Relaxed structures: Fr2PoCl4Br2

One point defect at a time was put into Fr2PoCl4Br2: Br vacancy; Po vacancy. The perfect cell has 36 atoms. In each cell the atoms and the lattice relaxed.

Fr2PoCl4Br2 (I4/mmm), relaxed in r2SCAN (VASP):
{"group": "I4/mmm", "cell": {"a": 7.792, "c": 10.737}, "sites": [["Br", "4e", 0, 0, 0.2586], ["Cl", "8h", 0.2372, 0.2372, 0], ["Fr", "4d", 0, 0.5, 0.25], ["Po", "2a", 0, 0, 0]]}

A neutral Br vacancy in Fr2PoCl4Br2 (I4/mmm), 36-atom cell, spin-polarized, relaxed in r2SCAN (VASP):
{"group": "I4mm", "cell": {"a": 11.057, "c": 21.28}, "sites": [["Br", "2a", 0, 0, 0.1339], ["Br", "2a", 0, 0, 0.3719], ["Br", "2a", 0, 0, 0.6319], ["Br", "4b", 0, 0.5, 0.1215], ["Br", "4b", 0, 0.5, 0.3815], ["Cl", "8d", 0, 0.2366, 0.5016], ["Cl", "8d", 0, 0.2373, 0.9919], ["Cl", "8d", 0, 0.2626, 0.753], ["Cl", "8d", 0, 0.2638, 0.2515], ["Fr", "8c", 0.244, 0.244, 0.1238], ["Fr", "8c", 0.2447, 0.2447, 0.3755], ["Po", "2a", 0, 0, 0.5026], ["Po", "2a", 0, 0, 0.9914], ["Po", "4b", 0, 0.5, 0.2517]]}

A neutral Br vacancy in Fr2PoCl4Br2 (I4/mmm), 36-atom cell, spin-polarized, relaxed in PBEsol (VASP):
{"group": "I4mm", "cell": {"a": 10.888, "c": 20.981}, "sites": [["Br", "2a", 0, 0, 0.1348], ["Br", "2a", 0, 0, 0.3704], ["Br", "2a", 0, 0, 0.6331], ["Br", "4b", 0, 0.5, 0.1203], ["Br", "4b", 0, 0.5, 0.3827], ["Cl", "8d", 0, 0.2394, 0.5014], ["Cl", "8d", 0, 0.2398, 0.9916], ["Cl", "8d", 0, 0.26, 0.7532], ["Cl", "8d", 0, 0.2606, 0.2514], ["Fr", "8c", 0.2445, 0.2445, 0.124], ["Fr", "8c", 0.2447, 0.2447, 0.3754], ["Po", "2a", 0, 0, 0.5026], ["Po", "2a", 0, 0, 0.9917], ["Po", "4b", 0, 0.5, 0.2519]]}

A neutral Po vacancy in Fr2PoCl4Br2 (I4/mmm), 36-atom cell, spin-polarized, relaxed in r2SCAN (VASP):
{"group": "I4/mmm", "cell": {"a": 11.245, "c": 20.503}, "sites": [["Br", "4e", 0, 0, 0.0559], ["Br", "4e", 0, 0, 0.3654], ["Br", "8g", 0, 0.5, 0.1161], ["Cl", "8i", 0, 0.2725, 0], ["Cl", "8j", 0, 0.2326, 0.5], ["Cl", "16n", 0, 0.2664, 0.248], ["Fr", "16m", 0.2492, 0.2492, 0.1192], ["Po", "2b", 0, 0, 0.5], ["Po", "4d", 0, 0.5, 0.25]]}
